Li2PbPBi (P4mm)

This crystal was modelled from Cu2PbPAs (P4mm; itself a randomly generated crystal) by replacing Cu by Li, then replacing As by Bi.

VASP relaxed the cell in PBEsol, with PBE PAW potentials (Li_sv, P, Pb_d, Bi_d), a 520 eV cutoff, Gaussian smearing of 0.1 eV. A copy was also relaxed with the machine-learned potential PET-MAD-S 1.6.

Computing times, on virtual CPUs of a shared server
Method | k-points | One run
PBEsol (VASP) | 9×9×5 | not given
MS2 (GPAW) | 9×9×5 | 2 min on 2 CPUs
PET-MAD-S 1.6 | n/a | under 1 s on 1 CPU
One run is the wall time to compute the 5-atom cell from scratch, at fixed geometry with those k-points, plus any analysis of its bands, orbitals and charges, which differs between methods.

The cell's proportions changed by 24% as it relaxed. A machine-learned potential finds that this structure, once disturbed, distorts and gains at least 52 meV per atom. Relaxed with PBEsol (GPAW) in place of PBEsol (VASP), this cell has proportions that differ by 4%, so its geometry is uncertain. The density of states is a broadened average over interpolated bands, and can be 20% or more from the value at the Fermi level itself. The formation energy's elemental references include orthorhombic P.

The crystal is tetragonal (P4mm). Its primitive cell in JSON:
{"lattice_angstrom": [[3.7285, 0.0, 0.0], [0.0, 3.7285, 0.0], [0.0, 0.0, 8.5529]], "species": ["P", "Li", "Li", "Bi", "Pb"], "fractional": [[0.0, 0.0, 0.8014], [0.5, 0.0, 0.6107], [0.0, 0.5, 0.6107], [0.5, 0.5, 0.3388], [0.5, 0.5, 0.9386]]}

Property | PBEsol | PET-MAD-S 1.6
Formation energy (eV/atom) | −0.162 | −0.213
Volume per atom (Å³) | 23.78 | 24.65
Density of states at E_F (states/eV per atom) | 0.37 | n/a

It has no band gap in PBEsol, and the states at the Fermi level are mainly Bi p and P p.

At 0 K, PET-MAD-S 1.6 finds almost no stiffness against one strain.